Relaxed crystal structures

Na2Pd3O4 (Immm), relaxed in HSE06:
{"group": "Immm", "cell": {"a": 3.042, "b": 5.442, "c": 13.273}, "sites": [["Na", "4i", 0, 0, 0.1999], ["Pd", "2b", 0, 0.5, 0.5], ["Pd", "4j", 0.5, 0, 0.3929], ["O", "8l", 0, 0.2457, 0.3862]]}

K2Pd3S4 (Fmmm), relaxed in HSE06:
{"group": "Fmmm", "cell": {"a": 6.246, "b": 10.572, "c": 13.12}, "sites": [["K", "8i", 0, 0, 0.3411], ["Pd", "4a", 0, 0, 0], ["Pd", "8e", 0.25, 0.25, 0], ["S", "16m", 0, 0.1676, 0.1161]]}

K2Pt3S4 (Fmmm), relaxed in HSE06:
{"group": "Fmmm", "cell": {"a": 6.36, "b": 10.911, "c": 12.702}, "sites": [["K", "8i", 0, 0, 0.348], ["Pt", "4a", 0, 0, 0], ["Pt", "8e", 0.25, 0.25, 0], ["S", "16m", 0, 0.1667, 0.1161]]}

Rb2Pt3S4 (Fmmm), relaxed in HSE06:
{"group": "Fmmm", "cell": {"a": 6.425, "b": 10.904, "c": 13.328}, "sites": [["Rb", "8i", 0, 0, 0.3465], ["Pt", "4a", 0, 0, 0], ["Pt", "8e", 0.25, 0.25, 0], ["S", "16m", 0, 0.1678, 0.1101]]}

Rb2Pt3O4 (Fmmm), relaxed in HSE06:
{"group": "Fmmm", "cell": {"a": 5.929, "b": 9.765, "c": 11.667}, "sites": [["Rb", "8i", 0, 0, 0.3221], ["Pt", "4a", 0, 0, 0], ["Pt", "8e", 0.25, 0.25, 0], ["O", "16m", 0, 0.1702, 0.1022]]}

Rb2Pt3O4 (R-3m), relaxed in HSE06:
{"group": "R-3m", "cell": {"a": 5.778, "c": 18.435}, "sites": [["Rb", "6c", 0, 0, 0.1124], ["Pt", "9e", 0.5, 0, 0], ["O", "6c", 0, 0, 0.2681], ["O", "6c", 0, 0, 0.3976]]}

Cs2Pt3O4 (Fmmm), relaxed in HSE06:
{"group": "Fmmm", "cell": {"a": 5.904, "b": 9.833, "c": 13.098}, "sites": [["Cs", "8i", 0, 0, 0.3341], ["Pt", "4a", 0, 0, 0], ["Pt", "8e", 0.25, 0.25, 0], ["O", "16m", 0, 0.1695, 0.0912]]}

K2Pt3S4 (R-3m), relaxed in HSE06:
{"group": "R-3m", "cell": {"a": 6.317, "c": 20.284}, "sites": [["K", "6c", 0, 0, 0.0954], ["Pt", "9e", 0.5, 0, 0], ["S", "6c", 0, 0, 0.2606], ["S", "6c", 0, 0, 0.4062]]}

Na2Pt3S4 (R-3m), relaxed in HSE06:
{"group": "R-3m", "cell": {"a": 6.257, "c": 18.794}, "sites": [["Na", "6c", 0, 0, 0.0942], ["Pt", "9e", 0.5, 0, 0], ["S", "6c", 0, 0, 0.2536], ["S", "6c", 0, 0, 0.4122]]}

Rb2Pt3Se4 (Fmmm), relaxed in HSE06:
{"group": "Fmmm", "cell": {"a": 6.627, "b": 11.344, "c": 13.674}, "sites": [["Rb", "8i", 0, 0, 0.3552], ["Pt", "4a", 0, 0, 0], ["Pt", "8e", 0.25, 0.25, 0], ["Se", "16m", 0, 0.1672, 0.1146]]}

Cs2Pt3S4 (Fmmm), relaxed in HSE06:
{"group": "Fmmm", "cell": {"a": 6.464, "b": 10.96, "c": 14.211}, "sites": [["Cs", "8i", 0, 0, 0.345], ["Pt", "4a", 0, 0, 0], ["Pt", "8e", 0.25, 0.25, 0], ["S", "16m", 0, 0.168, 0.1026]]}
